Relaxed structures from a DFT study of a free-standing (10-10) film of 2 cation layers cut from wurtzite (P63mc) AlN; bare

They can include metastable forms, forms that only their symmetry keeps from distorting, and reference structures, such as a clean host or a free molecule. Many lattices were held, and may come from another functional. Learned potentials proposed many of the starting structures, and made any amorphous part.

A film (4 Al and 4 N atoms), relaxed in r2SCAN+rVV10:
8
Lattice="3.1017 0 0 0 4.9695 0 0 0 17.5" pbc="T T F"
N 0.001 2.152 7.008
Al 0.001 0.407 7.266
Al 1.552 2.767 7.696
N 1.552 4.633 7.843
N 1.552 2.148 9.657
Al 1.552 0.282 9.804
Al 0.001 2.891 10.234
N 0.001 4.637 10.492

A film (4 Al and 4 N atoms), relaxed in r2SCAN+rVV10:
8
Lattice="3.1017 0 0 0 4.9695 0 0 0 17.3" pbc="T T F"
N 3.043 1.882 6.986
Al 3.043 0.155 7.238
Al 1.493 2.533 7.598
N 1.493 4.363 7.686
N 1.493 2.435 9.614
Al 1.493 4.265 9.702
Al 3.043 1.674 10.062
N 3.043 4.916 10.314
